Tetragonal Ba2SrPBi from first principles

The formula and the starting structure were drawn at random, so another structure may well be more stable.

Method
VASP relaxed the cell in PBE, with PBE PAW potentials (P, Sr_sv, Ba_sv_GW, Bi_d), a 520 eV cutoff, Gaussian smearing of 0.1 eV. A copy was also relaxed with the machine-learned potential MACE-MPA-0 and LDA (GPAW).

Computing times, on virtual CPUs of a shared server
Method | k-points | One run
PBE (VASP) | 8×8×4 | not given
LDA (GPAW) | 8×8×4 | 1.8 min on 2 CPUs
r2SCAN (GPAW) | 8×8×4 | 3.3 min on 4 CPUs
HSEsol (VASP) | 4×4×2 | not given
MACE-MPA-0 | n/a | under 1 s on 1 CPU
One run is the wall time to compute the 5-atom cell from scratch, at fixed geometry with those k-points, plus any analysis of its bands, orbitals and charges, which differs between methods.

The formation energy's elemental references include orthorhombic P.

Structure
{"space_group": "P4/mmm (No. 123)", "abc_angstrom": [4.497, 4.497, 9.719], "angles": [90, 90, 90], "sites": [["P", "1b", 0, 0, 0.5], ["Sr", "1d", 0.5, 0.5, 0.5], ["Ba", "2g", 0, 0, 0.1803], ["Bi", "1c", 0.5, 0.5, 0]]}

Sr has 4 P at 3.18 Å.

Properties
Formation energy (eV/atom): PBE gives −0.951, MACE-MPA-0 gives −0.909, LDA gives −0.985
Volume per atom (Å³): PBE gives 39.31, MACE-MPA-0 gives 40.35, LDA gives 36.40
Bulk modulus (GPa): MACE-MPA-0 gives 30
Shear modulus (GPa): MACE-MPA-0 gives 13
Debye temperature from elasticity (K): MACE-MPA-0 gives 159
Highest TO phonon at Γ (cm⁻¹): MACE-MPA-0 gives 179

It has no band gap in PBE. Local-orbital LDA in the program SIESTA disagrees on the highest TO phonon at Γ, giving 243 cm⁻¹.

Stability
At 0 K, local-orbital LDA in the program SIESTA finds no imaginary vibration at the zone centre, though MACE-MPA-0 finds it unstable, with imaginary vibration in a supercell of 20 atoms (down to 29i cm⁻¹).